Relaxed crystal structures

Sr5PdNb36O96 (Pm), relaxed in r2SCAN:
{"group": "Pm", "cell": {"a": 11.858, "b": 10.278, "c": 14.761, "beta": 90.23}, "sites": [["Sr", "1a", 0, 0, 0], ["Sr", "1a", 0.3312, 0, 0.0003], ["Sr", "1a", 0.6642, 0, 0.0001], ["Sr", "1b", 0.3247, 0.5, 0.502], ["Sr", "1b", 0.659, 0.5, 0.5005], ["Pd", "1b", 0.9491, 0.5, 0.4838], ["Nb", "1a", 0.1506, 0, 0.8101], ["Nb", "1a", 0.1878, 0, 0.5974], ["Nb", "1a", 0.4837, 0, 0.8104], ["Nb", "1a", 0.5215, 0, 0.5967], ["Nb", "1a", 0.8172, 0, 0.8108], ["Nb", "1a", 0.8541, 0, 0.5976], ["Nb", "1b", 0.1479, 0.5, 0.3152], ["Nb", "1b", 0.1791, 0.5, 0.0987], ["Nb", "1b", 0.4802, 0.5, 0.3107], ["Nb", "1b", 0.5128, 0.5, 0.0971], ["Nb", "1b", 0.8141, 0.5, 0.3068], ["Nb", "1b", 0.8456, 0.5, 0.095], ["Nb", "2c", 0.1476, 0.185, 0.416], ["Nb", "2c", 0.1521, 0.319, 0.6616], ["Nb", "2c", 0.1771, 0.1828, 0.1633], ["Nb", "2c", 0.1845, 0.3153, 0.9149], ["Nb", "2c", 0.4816, 0.1841, 0.4155], ["Nb", "2c", 0.4879, 0.3177, 0.6617], ["Nb", "2c", 0.5103, 0.1824, 0.1626], ["Nb", "2c", 0.5173, 0.3146, 0.9149], ["Nb", "2c", 0.8161, 0.1833, 0.4156], ["Nb", "2c", 0.8229, 0.3169, 0.6614], ["Nb", "2c", 0.8435, 0.1808, 0.1617], ["Nb", "2c", 0.8504, 0.3144, 0.9141], ["O", "1a", 0.0038, 0, 0.6007], ["O", "1a", 0.1647, 0, 0.1123], ["O", "1a", 0.166, 0, 0.4588], ["O", "1a", 0.3309, 0, 0.8227], ["O", "1a", 0.3379, 0, 0.5985], ["O", "1a", 0.497, 0, 0.1114], ["O", "1a", 0.507, 0, 0.4579], ["O", "1a", 0.6642, 0, 0.8229], ["O", "1a", 0.6715, 0, 0.6003], ["O", "1a", 0.8308, 0, 0.1102], ["O", "1a", 0.836, 0, 0.4571], ["O", "1a", 0.9972, 0, 0.8221], ["O", "1b", 0.1642, 0.5, 0.6148], ["O", "1b", 0.1667, 0.5, 0.9588], ["O", "1b", 0.3279, 0.5, 0.3197], ["O", "1b", 0.3302, 0.5, 0.1026], ["O", "1b", 0.499, 0.5, 0.6111], ["O", "1b", 0.5003, 0.5, 0.958], ["O", "1b", 0.6627, 0.5, 0.3224], ["O", "1b", 0.6642, 0.5, 0.1017], ["O", "1b", 0.8326, 0.5, 0.9572], ["O", "1b", 0.8425, 0.5, 0.6062], ["O", "1b", 0.9925, 0.5, 0.335], ["O", "1b", 0.996, 0.5, 0.1005], ["O", "2c", 0.0016, 0.3114, 0.9161], ["O", "2c", 0.1617, 0.3772, 0.213], ["O", "2c", 0.1653, 0.3054, 0.0562], ["O", "2c", 0.1659, 0.1273, 0.9141], ["O", "2c", 0.1667, 0.1473, 0.2874], ["O", "2c", 0.1683, 0.1958, 0.5553], ["O", "2c", 0.1682, 0.3513, 0.787], ["O", "2c", 0.17, 0.123, 0.7109], ["O", "2c", 0.1734, 0.3699, 0.4113], ["O", "2c", 0.3314, 0.1715, 0.1449], ["O", "2c", 0.3311, 0.1823, 0.4177], ["O", "2c", 0.3353, 0.3288, 0.6426], ["O", "2c", 0.3358, 0.31, 0.9186], ["O", "2c", 0.4963, 0.3726, 0.4137], ["O", "2c", 0.4994, 0.1269, 0.9139], ["O", "2c", 0.4993, 0.3054, 0.0555], ["O", "2c", 0.4992, 0.3516, 0.7866], ["O", "2c", 0.5001, 0.376, 0.2116], ["O", "2c", 0.5009, 0.1479, 0.2869], ["O", "2c", 0.5026, 0.1235, 0.7108], ["O", "2c", 0.5043, 0.195, 0.5549], ["O", "2c", 0.6648, 0.1697, 0.1434], ["O", "2c", 0.6653, 0.1914, 0.4158], ["O", "2c", 0.6686, 0.3095, 0.9181], ["O", "2c", 0.6695, 0.3341, 0.641], ["O", "2c", 0.828, 0.3751, 0.418], ["O", "2c", 0.8289, 0.3523, 0.7862], ["O", "2c", 0.8332, 0.1269, 0.9142], ["O", "2c", 0.8334, 0.1484, 0.2865], ["O", "2c", 0.8327, 0.3054, 0.0552], ["O", "2c", 0.8341, 0.1238, 0.7111], ["O", "2c", 0.8336, 0.3754, 0.212], ["O", "2c", 0.8362, 0.1931, 0.555], ["O", "2c", 0.9963, 0.1926, 0.4153], ["O", "2c", 0.9975, 0.1694, 0.1438], ["O", "2c", 0.9989, 0.3223, 0.6508]]}

Sr5CuNb36O96 (P1), relaxed in r2SCAN:
{"group": "P1", "cell": {"a": 11.871, "b": 10.276, "c": 14.735, "alpha": 90.02, "beta": 90.09, "gamma": 90.02}, "sites": [["Cu", "1a", 1.0643, 0.5078, 0.5222], ["Sr", "1a", 0.0031, -0.0002, 1.0005], ["Sr", "1a", 0.341, 0.5006, 0.5007], ["Sr", "1a", 0.3384, -0.0007, 1.0008], ["Sr", "1a", 0.6737, 0.4992, 0.4972], ["Sr", "1a", 0.672, -0.0003, 0.9997], ["Nb", "1a", 0.1863, 0.4987, 0.693], ["Nb", "1a", 0.1463, 0.4998, 0.9055], ["Nb", "1a", 0.1778, 0.8176, 0.8394], ["Nb", "1a", 0.1781, 0.1805, 0.8398], ["Nb", "1a", 0.1839, 0.315, 0.0871], ["Nb", "1a", 0.1839, 0.6849, 0.0872], ["Nb", "1a", 0.1809, -0.0001, 0.1904], ["Nb", "1a", 0.1439, -0.0002, 0.4039], ["Nb", "1a", 0.1732, 0.3167, 0.3412], ["Nb", "1a", 0.1738, 0.6823, 0.3412], ["Nb", "1a", 0.1845, 0.817, 0.5857], ["Nb", "1a", 0.1855, 0.1832, 0.5864], ["Nb", "1a", 0.5207, 0.4998, 0.6899], ["Nb", "1a", 0.4795, 0.5001, 0.903], ["Nb", "1a", 0.5123, 0.8175, 0.8378], ["Nb", "1a", 0.5122, 0.1825, 0.8382], ["Nb", "1a", 0.5173, 0.3152, 0.0849], ["Nb", "1a", 0.5173, 0.6854, 0.0846], ["Nb", "1a", 0.5143, 0.0003, 0.1895], ["Nb", "1a", 0.4765, 0, 0.4033], ["Nb", "1a", 0.5098, 0.3181, 0.3387], ["Nb", "1a", 0.51, 0.6821, 0.3384], ["Nb", "1a", 0.5186, 0.8159, 0.5845], ["Nb", "1a", 0.5184, 0.1835, 0.5847], ["Nb", "1a", 0.8531, 0.5001, 0.6812], ["Nb", "1a", 0.8141, 0.5002, 0.8992], ["Nb", "1a", 0.8459, 0.8174, 0.8362], ["Nb", "1a", 0.8458, 0.1826, 0.8366], ["Nb", "1a", 0.8504, 0.3163, 0.0839], ["Nb", "1a", 0.8504, 0.6842, 0.0837], ["Nb", "1a", 0.8475, 0.0004, 0.1891], ["Nb", "1a", 0.8103, 0.0002, 0.4018], ["Nb", "1a", 0.8458, 0.3193, 0.3375], ["Nb", "1a", 0.8456, 0.6811, 0.3369], ["Nb", "1a", 0.8524, 0.815, 0.5828], ["Nb", "1a", 0.8528, 0.1845, 0.5833], ["O", "1a", 0.0079, 0.5028, 0.6476], ["O", "1a", -0.0028, 0.4997, 0.902], ["O", "1a", 0.1638, 0.5001, 0.044], ["O", "1a", 0.1484, 0.502, 0.4073], ["O", "1a", -0.0007, 0.8309, 0.8571], ["O", "1a", -0.0007, 0.1691, 0.8572], ["O", "1a", 0.0017, 0.3119, 0.0828], ["O", "1a", 0.0017, 0.6887, 0.0828], ["O", "1a", 0.161, 0.3755, 0.7884], ["O", "1a", 0.1595, 0.6235, 0.7883], ["O", "1a", 0.1653, 0.8726, 0.0873], ["O", "1a", 0.1655, 0.1277, 0.0871], ["O", "1a", 0.1697, 0.3533, 0.2161], ["O", "1a", 0.1701, 0.6464, 0.2158], ["O", "1a", 0.1647, 0.306, 0.9454], ["O", "1a", 0.1645, 0.6939, 0.9453], ["O", "1a", 0.0011, 0.0006, 0.1787], ["O", "1a", -0.0055, 0, 0.3987], ["O", "1a", 0.1605, -0.0011, 0.5436], ["O", "1a", 0.1665, -0.0006, 0.8909], ["O", "1a", -0.0013, 0.3224, 0.3481], ["O", "1a", -0.0018, 0.679, 0.3463], ["O", "1a", 0.0032, 0.8037, 0.5841], ["O", "1a", 0.0034, 0.1932, 0.5853], ["O", "1a", 0.1648, 0.8757, 0.2899], ["O", "1a", 0.165, 0.125, 0.2904], ["O", "1a", 0.1775, 0.3712, 0.5867], ["O", "1a", 0.1755, 0.6256, 0.5817], ["O", "1a", 0.1679, 0.851, 0.7143], ["O", "1a", 0.1686, 0.1466, 0.7152], ["O", "1a", 0.1619, 0.8067, 0.4456], ["O", "1a", 0.1622, 0.1929, 0.4466], ["O", "1a", 0.3372, 0.5034, 0.6813], ["O", "1a", 0.3293, 0.5004, 0.8979], ["O", "1a", 0.4965, 0.5003, 0.0419], ["O", "1a", 0.4999, 0.5, 0.3894], ["O", "1a", 0.3314, 0.8291, 0.8565], ["O", "1a", 0.3319, 0.1701, 0.8574], ["O", "1a", 0.3346, 0.3103, 0.0828], ["O", "1a", 0.3346, 0.6907, 0.0824], ["O", "1a", 0.4978, 0.376, 0.7889], ["O", "1a", 0.4991, 0.6238, 0.7889], ["O", "1a", 0.4987, 0.8732, 0.0862], ["O", "1a", 0.4987, 0.1274, 0.0861], ["O", "1a", 0.4996, 0.3518, 0.2135], ["O", "1a", 0.5001, 0.6483, 0.2132], ["O", "1a", 0.4969, 0.3059, 0.9448], ["O", "1a", 0.4967, 0.6948, 0.9446], ["O", "1a", 0.3338, 0.0003, 0.1777], ["O", "1a", 0.3268, -0.0002, 0.401], ["O", "1a", 0.4946, -0.0003, 0.5417], ["O", "1a", 0.5001, -0.0003, 0.8891], ["O", "1a", 0.3259, 0.3391, 0.3608], ["O", "1a", 0.3269, 0.6619, 0.3598], ["O", "1a", 0.3352, 0.8115, 0.5843], ["O", "1a", 0.336, 0.1827, 0.5847], ["O", "1a", 0.4951, 0.8765, 0.2892], ["O", "1a", 0.4947, 0.1238, 0.2893], ["O", "1a", 0.5015, 0.3722, 0.5876], ["O", "1a", 0.5044, 0.627, 0.5869], ["O", "1a", 0.5014, 0.8521, 0.7134], ["O", "1a", 0.5024, 0.1476, 0.7138], ["O", "1a", 0.4933, 0.8044, 0.445], ["O", "1a", 0.493, 0.1957, 0.4451], ["O", "1a", 0.673, 0.4985, 0.681], ["O", "1a", 0.664, 0.4999, 0.8955], ["O", "1a", 0.829, 0.5002, 0.0399], ["O", "1a", 0.8324, 0.5002, 0.383], ["O", "1a", 0.6661, 0.8283, 0.8552], ["O", "1a", 0.6659, 0.1717, 0.8561], ["O", "1a", 0.668, 0.3099, 0.0815], ["O", "1a", 0.668, 0.6915, 0.0806], ["O", "1a", 0.8419, 0.3786, 0.7849], ["O", "1a", 0.8409, 0.6219, 0.785], ["O", "1a", 0.8335, 0.873, 0.0849], ["O", "1a", 0.8333, 0.1277, 0.0848], ["O", "1a", 0.8315, 0.3514, 0.2118], ["O", "1a", 0.8302, 0.6487, 0.2113], ["O", "1a", 0.8305, 0.3063, 0.9422], ["O", "1a", 0.8306, 0.694, 0.9422], ["O", "1a", 0.6671, 0.0005, 0.177], ["O", "1a", 0.6605, 0.0003, 0.4013], ["O", "1a", 0.8339, -0.0001, 0.5407], ["O", "1a", 0.8325, 0, 0.8871], ["O", "1a", 0.6622, 0.3279, 0.3568], ["O", "1a", 0.6622, 0.672, 0.3569], ["O", "1a", 0.6687, 0.8187, 0.5816], ["O", "1a", 0.6686, 0.1828, 0.5812], ["O", "1a", 0.8273, 0.8772, 0.2881], ["O", "1a", 0.8276, 0.1234, 0.2883], ["O", "1a", 0.8245, 0.3695, 0.5876], ["O", "1a", 0.8223, 0.6307, 0.5878], ["O", "1a", 0.8357, 0.8532, 0.712], ["O", "1a", 0.8346, 0.1473, 0.7124], ["O", "1a", 0.8305, 0.8045, 0.4437], ["O", "1a", 0.8309, 0.1957, 0.444]]}

Sr5BeNb36O96 (Pm), relaxed in r2SCAN:
{"group": "Pm", "cell": {"a": 11.886, "b": 10.249, "c": 14.767, "beta": 90.39}, "sites": [["Sr", "1a", 0, 0, 0], ["Sr", "1a", 0.3301, 0, 0.0003], ["Sr", "1a", 0.6638, 0, 0.0002], ["Sr", "1b", 0.3246, 0.5, 0.5003], ["Sr", "1b", 0.6501, 0.5, 0.5005], ["Be", "1b", 0.879, 0.5, 0.488], ["Nb", "1a", 0.1534, 0, 0.8099], ["Nb", "1a", 0.1917, 0, 0.5974], ["Nb", "1a", 0.4867, 0, 0.811], ["Nb", "1a", 0.5257, 0, 0.5972], ["Nb", "1a", 0.8205, 0, 0.8113], ["Nb", "1a", 0.8573, 0, 0.5972], ["Nb", "1b", 0.1479, 0.5, 0.3138], ["Nb", "1b", 0.1912, 0.5, 0.0984], ["Nb", "1b", 0.4838, 0.5, 0.3102], ["Nb", "1b", 0.5245, 0.5, 0.0972], ["Nb", "1b", 0.8215, 0.5, 0.307], ["Nb", "1b", 0.8565, 0.5, 0.0956], ["Nb", "2c", 0.1504, 0.1846, 0.4157], ["Nb", "2c", 0.1512, 0.3157, 0.915], ["Nb", "2c", 0.1534, 0.3195, 0.6624], ["Nb", "2c", 0.1575, 0.1837, 0.1633], ["Nb", "2c", 0.4844, 0.3152, 0.9157], ["Nb", "2c", 0.4849, 0.184, 0.4157], ["Nb", "2c", 0.4895, 0.3171, 0.6626], ["Nb", "2c", 0.4911, 0.1826, 0.1626], ["Nb", "2c", 0.8181, 0.3149, 0.9149], ["Nb", "2c", 0.8205, 0.1866, 0.4173], ["Nb", "2c", 0.8248, 0.1808, 0.1624], ["Nb", "2c", 0.8261, 0.3158, 0.6616], ["O", "1a", 0.0002, 0, 0.8211], ["O", "1a", 0.0065, 0, 0.6002], ["O", "1a", 0.1702, 0, 0.1118], ["O", "1a", 0.172, 0, 0.4595], ["O", "1a", 0.3343, 0, 0.8223], ["O", "1a", 0.3414, 0, 0.5985], ["O", "1a", 0.503, 0, 0.1112], ["O", "1a", 0.5151, 0, 0.4575], ["O", "1a", 0.6682, 0, 0.8229], ["O", "1a", 0.6751, 0, 0.6016], ["O", "1a", 0.8327, 0, 0.4567], ["O", "1a", 0.8377, 0, 0.1106], ["O", "1b", 0.0054, 0.5, 0.1008], ["O", "1b", 0.1698, 0.5, 0.6175], ["O", "1b", 0.1724, 0.5, 0.9588], ["O", "1b", 0.3334, 0.5, 0.3172], ["O", "1b", 0.341, 0.5, 0.1006], ["O", "1b", 0.4988, 0.5, 0.6119], ["O", "1b", 0.5071, 0.5, 0.9582], ["O", "1b", 0.6705, 0.5, 0.3272], ["O", "1b", 0.6743, 0.5, 0.1004], ["O", "1b", 0.8394, 0.5, 0.9575], ["O", "1b", 0.8471, 0.5, 0.5905], ["O", "1b", 0.9963, 0.5, 0.3184], ["O", "2c", 0.0007, 0.3239, 0.6557], ["O", "2c", 0.0035, 0.1704, 0.1452], ["O", "2c", 0.169, 0.127, 0.9137], ["O", "2c", 0.1691, 0.1469, 0.2873], ["O", "2c", 0.1694, 0.1972, 0.5554], ["O", "2c", 0.1703, 0.3769, 0.2108], ["O", "2c", 0.1714, 0.3512, 0.7879], ["O", "2c", 0.1717, 0.3044, 0.0553], ["O", "2c", 0.1734, 0.123, 0.7106], ["O", "2c", 0.1758, 0.3694, 0.4086], ["O", "2c", 0.3342, 0.3095, 0.9191], ["O", "2c", 0.3351, 0.1813, 0.419], ["O", "2c", 0.3381, 0.1715, 0.1451], ["O", "2c", 0.3383, 0.3258, 0.6441], ["O", "2c", 0.4969, 0.3732, 0.414], ["O", "2c", 0.5016, 0.3518, 0.7875], ["O", "2c", 0.5032, 0.1268, 0.9139], ["O", "2c", 0.5034, 0.1481, 0.2874], ["O", "2c", 0.5062, 0.3048, 0.0557], ["O", "2c", 0.5067, 0.1235, 0.7111], ["O", "2c", 0.5081, 0.1951, 0.5554], ["O", "2c", 0.5079, 0.3761, 0.2111], ["O", "2c", 0.6678, 0.3087, 0.919], ["O", "2c", 0.6706, 0.2034, 0.4182], ["O", "2c", 0.6718, 0.169, 0.1431], ["O", "2c", 0.674, 0.337, 0.6405], ["O", "2c", 0.8295, 0.3544, 0.7857], ["O", "2c", 0.8322, 0.151, 0.288], ["O", "2c", 0.8363, 0.1248, 0.7109], ["O", "2c", 0.8363, 0.3754, 0.2124], ["O", "2c", 0.837, 0.127, 0.9139], ["O", "2c", 0.839, 0.3053, 0.0559], ["O", "2c", 0.8413, 0.1927, 0.5554], ["O", "2c", 0.8448, 0.3814, 0.4259], ["O", "2c", 0.9996, 0.1851, 0.4139], ["O", "2c", 0.9999, 0.311, 0.916]]}

Sr5NiNb36O96 (Pm), relaxed in r2SCAN:
{"group": "Pm", "cell": {"a": 11.875, "b": 10.269, "c": 14.744, "beta": 90.16}, "sites": [["Sr", "1a", 0, 0, 0], ["Sr", "1a", 0.331, 0, 0.0008], ["Sr", "1a", 0.6646, 0, 0.9998], ["Sr", "1b", 0.3288, 0.5, 0.503], ["Sr", "1b", 0.6613, 0.5, 0.5001], ["Ni", "1b", 0.9339, 0.5, 0.4763], ["Nb", "1a", 0.1552, 0, 0.8112], ["Nb", "1a", 0.1926, 0, 0.5985], ["Nb", "1a", 0.4885, 0, 0.811], ["Nb", "1a", 0.5264, 0, 0.5973], ["Nb", "1a", 0.8219, 0, 0.8103], ["Nb", "1a", 0.8589, 0, 0.5974], ["Nb", "1b", 0.1495, 0.5, 0.3181], ["Nb", "1b", 0.1895, 0.5, 0.1008], ["Nb", "1b", 0.4826, 0.5, 0.3108], ["Nb", "1b", 0.5239, 0.5, 0.0978], ["Nb", "1b", 0.8176, 0.5, 0.3067], ["Nb", "1b", 0.8567, 0.5, 0.0949], ["Nb", "2c", 0.1507, 0.1849, 0.4173], ["Nb", "2c", 0.1524, 0.316, 0.9165], ["Nb", "2c", 0.1573, 0.1828, 0.1641], ["Nb", "2c", 0.1567, 0.3191, 0.6631], ["Nb", "2c", 0.4847, 0.1838, 0.416], ["Nb", "2c", 0.4855, 0.315, 0.9159], ["Nb", "2c", 0.4909, 0.1825, 0.1628], ["Nb", "2c", 0.4925, 0.3179, 0.6623], ["Nb", "2c", 0.8187, 0.1837, 0.4156], ["Nb", "2c", 0.8189, 0.3147, 0.9139], ["Nb", "2c", 0.8252, 0.1811, 0.1614], ["Nb", "2c", 0.8285, 0.3182, 0.66], ["O", "1a", 0.0018, 0, 0.822], ["O", "1a", 0.0082, 0, 0.6015], ["O", "1a", 0.1693, 0, 0.4597], ["O", "1a", 0.1706, 0, 0.1132], ["O", "1a", 0.3357, 0, 0.8234], ["O", "1a", 0.3424, 0, 0.5989], ["O", "1a", 0.503, 0, 0.1115], ["O", "1a", 0.5106, 0, 0.4585], ["O", "1a", 0.669, 0, 0.823], ["O", "1a", 0.676, 0, 0.6002], ["O", "1a", 0.8369, 0, 0.11], ["O", "1a", 0.8408, 0, 0.4571], ["O", "1b", 0.0058, 0.5, 0.0994], ["O", "1b", 0.1702, 0.5, 0.6173], ["O", "1b", 0.1737, 0.5, 0.9605], ["O", "1b", 0.3309, 0.5, 0.3191], ["O", "1b", 0.3395, 0.5, 0.1045], ["O", "1b", 0.5029, 0.5, 0.6114], ["O", "1b", 0.5068, 0.5, 0.9588], ["O", "1b", 0.667, 0.5, 0.3212], ["O", "1b", 0.674, 0.5, 0.1027], ["O", "1b", 0.8394, 0.5, 0.9569], ["O", "1b", 0.852, 0.5, 0.5969], ["O", "1b", 0.9953, 0.5, 0.3466], ["O", "2c", 0.0011, 0.3114, 0.9178], ["O", "2c", 0.0037, 0.1693, 0.1437], ["O", "2c", 0.0041, 0.3217, 0.6529], ["O", "2c", 0.1634, 0.378, 0.2147], ["O", "2c", 0.1676, 0.147, 0.2883], ["O", "2c", 0.1697, 0.1273, 0.9153], ["O", "2c", 0.1724, 0.1958, 0.5564], ["O", "2c", 0.1724, 0.3058, 0.0579], ["O", "2c", 0.1716, 0.3513, 0.7888], ["O", "2c", 0.1752, 0.123, 0.712], ["O", "2c", 0.1793, 0.3696, 0.4122], ["O", "2c", 0.3346, 0.1816, 0.4189], ["O", "2c", 0.3349, 0.3095, 0.9196], ["O", "2c", 0.3373, 0.1717, 0.1453], ["O", "2c", 0.3404, 0.328, 0.6437], ["O", "2c", 0.4996, 0.3727, 0.4136], ["O", "2c", 0.5019, 0.1477, 0.2872], ["O", "2c", 0.5027, 0.3518, 0.7874], ["O", "2c", 0.5041, 0.1271, 0.9145], ["O", "2c", 0.5054, 0.3761, 0.2117], ["O", "2c", 0.5063, 0.3053, 0.056], ["O", "2c", 0.5078, 0.1236, 0.7113], ["O", "2c", 0.5092, 0.1953, 0.5555], ["O", "2c", 0.6683, 0.1901, 0.4164], ["O", "2c", 0.6683, 0.3097, 0.9183], ["O", "2c", 0.6716, 0.1701, 0.1439], ["O", "2c", 0.6754, 0.3371, 0.6408], ["O", "2c", 0.8306, 0.3752, 0.4191], ["O", "2c", 0.8326, 0.3535, 0.7852], ["O", "2c", 0.8347, 0.1487, 0.2866], ["O", "2c", 0.8382, 0.1245, 0.7109], ["O", "2c", 0.8375, 0.1274, 0.9138], ["O", "2c", 0.8385, 0.3058, 0.0556], ["O", "2c", 0.8407, 0.1932, 0.555], ["O", "2c", 0.8417, 0.3757, 0.2123], ["O", "2c", 0.9998, 0.1946, 0.4163]]}

Sr5ZnNb36O96 (Pm), relaxed in r2SCAN:
{"group": "Pm", "cell": {"a": 11.879, "b": 10.27, "c": 14.747, "beta": 90.15}, "sites": [["Sr", "1a", 0, 0, 0], ["Sr", "1a", 0.3308, 0, 0.0007], ["Sr", "1a", 0.6644, 0, 0.9998], ["Sr", "1b", 0.3288, 0.5, 0.5028], ["Sr", "1b", 0.6611, 0.5, 0.4999], ["Zn", "1b", 0.9365, 0.5, 0.4796], ["Nb", "1a", 0.1551, 0, 0.8112], ["Nb", "1a", 0.1926, 0, 0.5984], ["Nb", "1a", 0.4883, 0, 0.811], ["Nb", "1a", 0.5263, 0, 0.5973], ["Nb", "1a", 0.8218, 0, 0.8105], ["Nb", "1a", 0.8589, 0, 0.5967], ["Nb", "1b", 0.15, 0.5, 0.3181], ["Nb", "1b", 0.1895, 0.5, 0.1007], ["Nb", "1b", 0.4827, 0.5, 0.3106], ["Nb", "1b", 0.5239, 0.5, 0.0975], ["Nb", "1b", 0.8169, 0.5, 0.3071], ["Nb", "1b", 0.8569, 0.5, 0.0952], ["Nb", "2c", 0.1505, 0.185, 0.4172], ["Nb", "2c", 0.1523, 0.316, 0.9164], ["Nb", "2c", 0.1571, 0.1828, 0.164], ["Nb", "2c", 0.1566, 0.319, 0.6631], ["Nb", "2c", 0.4844, 0.1837, 0.4158], ["Nb", "2c", 0.4854, 0.315, 0.9157], ["Nb", "2c", 0.4906, 0.1825, 0.1626], ["Nb", "2c", 0.4924, 0.318, 0.6621], ["Nb", "2c", 0.8179, 0.1835, 0.4149], ["Nb", "2c", 0.8188, 0.3149, 0.9141], ["Nb", "2c", 0.825, 0.1812, 0.1612], ["Nb", "2c", 0.8286, 0.3166, 0.6605], ["O", "1a", 0.0017, 0, 0.8218], ["O", "1a", 0.0081, 0, 0.6019], ["O", "1a", 0.169, 0, 0.4598], ["O", "1a", 0.1705, 0, 0.1131], ["O", "1a", 0.3357, 0, 0.8233], ["O", "1a", 0.3423, 0, 0.5992], ["O", "1a", 0.5029, 0, 0.1114], ["O", "1a", 0.5089, 0, 0.4589], ["O", "1a", 0.6691, 0, 0.8229], ["O", "1a", 0.6759, 0, 0.5999], ["O", "1a", 0.8367, 0, 0.1098], ["O", "1a", 0.8422, 0, 0.457], ["O", "1b", 0.0059, 0.5, 0.099], ["O", "1b", 0.1694, 0.5, 0.6167], ["O", "1b", 0.1737, 0.5, 0.9603], ["O", "1b", 0.331, 0.5, 0.3193], ["O", "1b", 0.3394, 0.5, 0.1043], ["O", "1b", 0.5029, 0.5, 0.6111], ["O", "1b", 0.5068, 0.5, 0.9586], ["O", "1b", 0.6663, 0.5, 0.32], ["O", "1b", 0.6739, 0.5, 0.1024], ["O", "1b", 0.8393, 0.5, 0.9569], ["O", "1b", 0.8539, 0.5, 0.5964], ["O", "1b", 0.9964, 0.5, 0.348], ["O", "2c", 0.0011, 0.3113, 0.9178], ["O", "2c", 0.0037, 0.1693, 0.1436], ["O", "2c", 0.004, 0.321, 0.6531], ["O", "2c", 0.1633, 0.3781, 0.2147], ["O", "2c", 0.1675, 0.1471, 0.2882], ["O", "2c", 0.1696, 0.1273, 0.9152], ["O", "2c", 0.1723, 0.1958, 0.5565], ["O", "2c", 0.1724, 0.3058, 0.0578], ["O", "2c", 0.1715, 0.3514, 0.7888], ["O", "2c", 0.1753, 0.1231, 0.712], ["O", "2c", 0.1798, 0.3694, 0.4123], ["O", "2c", 0.3344, 0.1817, 0.419], ["O", "2c", 0.3349, 0.3094, 0.9193], ["O", "2c", 0.3372, 0.1716, 0.1451], ["O", "2c", 0.3403, 0.3283, 0.644], ["O", "2c", 0.5001, 0.3726, 0.4134], ["O", "2c", 0.5013, 0.1478, 0.287], ["O", "2c", 0.503, 0.3517, 0.7873], ["O", "2c", 0.504, 0.1271, 0.9143], ["O", "2c", 0.505, 0.3761, 0.2115], ["O", "2c", 0.5062, 0.3053, 0.0558], ["O", "2c", 0.5078, 0.1237, 0.7112], ["O", "2c", 0.5093, 0.1958, 0.5555], ["O", "2c", 0.6675, 0.1866, 0.4163], ["O", "2c", 0.6683, 0.3095, 0.9184], ["O", "2c", 0.6715, 0.1703, 0.1438], ["O", "2c", 0.676, 0.3381, 0.6407], ["O", "2c", 0.8287, 0.3736, 0.4169], ["O", "2c", 0.8327, 0.3533, 0.7854], ["O", "2c", 0.8346, 0.1481, 0.2862], ["O", "2c", 0.8379, 0.1245, 0.7106], ["O", "2c", 0.8375, 0.1273, 0.9136], ["O", "2c", 0.8385, 0.3058, 0.0555], ["O", "2c", 0.8405, 0.1933, 0.5547], ["O", "2c", 0.8422, 0.3759, 0.2121], ["O", "2c", 0.9998, 0.195, 0.4164]]}
